Relaxed structures from a DFT study of the aqueous oxidation of the Si-H bond of Si(GeH3)(SiH3)(OH)-H (a cluster model of SiGe) by HO2⁻; 3 further explicit waters, multistep oxidation

They can include metastable forms and fragments. Learned potentials proposed many of the starting structures.

The reactants' complex (1 Ge, 15 H, 6 O and 2 Si atoms, charge -1, singlet), relaxed in B3LYP-D4 in a continuum of water:
24
pbc="F F F"
O 0.097 -0.195 0.93
Si 1.346 0.324 0.036
Si 2.184 2.397 0.787
Ge 0.726 0.594 -2.274
H 2.498 -0.636 0.044
O -0.073 -3.141 -0.281
O -0.322 -2.736 1.085
O -0.488 1.126 3.161
O -2.292 0.124 -0.163
O -2.351 -2.266 -1.437
H -0.921 -2.885 -0.739
H 2.688 2.336 2.189
H 1.133 3.452 0.741
H 3.313 2.856 -0.072
H 0.223 -0.723 -2.913
H 1.904 1.094 -3.146
H -0.416 1.626 -2.442
H -0.132 -1.734 1.054
H 0.261 0.987 3.759
H -0.25 0.614 2.335
H -1.385 0.046 0.265
H -2.208 0.855 -0.794
H -3.137 -2.741 -1.126
H -2.398 -1.373 -1.001

The products' complex (1 Ge, 15 H, 6 O and 2 Si atoms, charge -1, singlet), relaxed in B3LYP-D4 in a continuum of water:
24
pbc="F F F"
O -0.809 -0.232 -0.533
Si 0.065 -0.212 0.818
Si -0.306 -2.119 2.158
Ge 2.402 -0.038 0.237
H -0.148 1.965 1.421
O -0.285 1.072 1.828
O -1.008 2.116 -1.723
O 0.328 -1.283 -2.728
O -2.93 -1.819 -0.658
O 0.058 3.412 0.427
H 1.259 -1.41 -2.49
H 0.591 -2.146 3.348
H -1.709 -2.192 2.659
H -0.045 -3.365 1.384
H 2.867 -1.163 -0.723
H 2.715 1.296 -0.49
H 3.358 -0.095 1.457
H -0.945 1.199 -1.31
H -0.085 -0.904 -1.902
H -0.435 2.08 -2.503
H -3.513 -1.552 0.067
H -2.144 -1.2 -0.593
H -0.286 3.035 -0.424
H 1.004 3.555 0.273

An intermediate (1 Ge, 15 H, 6 O and 2 Si atoms, charge -1, singlet), relaxed in B3LYP-D4 in a continuum of water:
24
pbc="F F F"
O -0.99 -0.798 -0.451
Si -0.92 0.716 0.328
Si 0.501 1.079 2.171
Ge -2.759 -0.001 2.061
H -1.872 1.764 -0.142
O 0.409 1.268 -0.755
O 0.008 1.4 -2.157
O 1.373 -2.126 -1.006
O 2.909 0.187 -0.725
O 0.937 -0.854 -3.415
H -1.677 -1.395 -0.124
H 1.829 1.727 1.948
H -0.225 1.915 3.17
H 0.771 -0.234 2.825
H -3.983 -0.802 1.478
H -3.483 1.242 2.693
H -2.434 -0.85 3.343
H 0.332 0.556 -2.571
H 0.522 -1.718 -0.721
H 2.04 -1.437 -0.789
H 2.033 0.651 -0.715
H 3.341 0.444 0.104
H 1.113 -1.445 -2.642
H 0.225 -1.29 -3.908
